Relaxed surfaces of CoNi (Pmma)

Miller indices refer to the conventional cell with roughly a = 4.0 Å, b = 2.4 Å, c = 4.3 Å. A slab's termination, or an adsorbate's site, needn't be the most stable one. Unless it was free, the lattice is the bulk crystal's, which may come from another functional.

A (100) slab (6 Co and 6 Ni atoms, net moment 14.4 μB), relaxed in PBEsol:
12
Lattice="2.4351 0 0 0 4.2948 0 0 0 23.9714" pbc="T T F"
Ni 1.218 0.709 7.037
Co 0 2.83 7.051
Co 0 1.447 8.986
Ni 1.218 3.599 9.003
Ni 1.218 0.7 10.993
Co 0 2.841 10.987
Co 0 1.454 12.984
Ni 1.218 3.595 12.978
Ni 1.218 0.696 14.969
Co 0 2.848 14.985
Co 0 1.465 16.92
Ni 1.218 3.586 16.935

A (001) slab (6 Co and 6 Ni atoms, net moment 14.5 μB), relaxed in PBEsol:
12
Lattice="2.4351 0 0 0 3.9806 0 0 0 25.514" pbc="T T F"
Ni 1.218 0.995 7.122
Co 0 2.985 7.727
Co 0 0.995 9.161
Ni 1.218 2.985 9.904
Ni 1.218 0.995 11.31
Co 0 2.985 12.06
Co 0 0.995 13.454
Ni 1.218 2.985 14.204
Ni 1.218 0.995 15.609
Co 0 2.985 16.352
Co 0 0.995 17.787
Ni 1.218 2.985 18.392

A (011) slab (10 Co and 10 Ni atoms, net moment 24.3 μB), relaxed in PBEsol:
20
Lattice="3.9806 0 0 0 4.9371 0 0 0 23.179" pbc="T T F"
Co 0.995 2.475 7.119
Ni 0.995 4.936 7.108
Ni 2.985 1.232 7.66
Co 2.985 3.7 7.68
Co 0.995 1.254 9.129
Ni 0.995 3.729 9.158
Ni 2.985 0.006 9.814
Co 2.985 2.469 9.782
Co 0.995 0.068 11.26
Ni 0.995 2.528 11.252
Co 2.985 1.266 11.919
Ni 2.985 3.743 11.926
Ni 0.995 1.328 13.365
Co 0.995 3.802 13.397
Ni 2.985 2.542 14.021
Co 2.985 0.08 14.05
Ni 0.995 0.102 15.519
Co 0.995 2.571 15.499
Ni 2.985 1.335 16.071
Co 2.985 3.796 16.06

A (111) slab (12 Co and 12 Ni atoms, net moment 29 μB), relaxed in PBEsol:
24
Lattice="4.6663 0 0 1.2707 4.7708 0 0 0 23.7031" pbc="T T F"
Ni 4.462 1.313 7.073
Co 5.107 3.687 7.082
Co 2.105 1.997 7.345
Ni 2.758 4.376 7.345
Co 3.813 2.783 8.848
Ni 3.179 0.401 8.886
Co 0.856 1.077 9.19
Ni 1.492 3.465 9.211
Co 2.544 1.873 10.754
Ni 3.177 4.264 10.758
Co 4.243 0.178 11.088
Ni 4.879 2.56 11.074
Co 1.277 0.975 12.615
Ni 1.912 3.364 12.629
Ni 3.614 1.66 12.946
Co 4.247 4.05 12.949
Co 4.665 0.076 14.513
Ni 5.299 2.458 14.492
Ni 2.341 0.752 14.817
Co 2.978 3.14 14.855
Ni 4.033 1.547 16.358
Co 4.686 3.927 16.358
Co 1.684 2.237 16.621
Ni 2.329 4.61 16.63
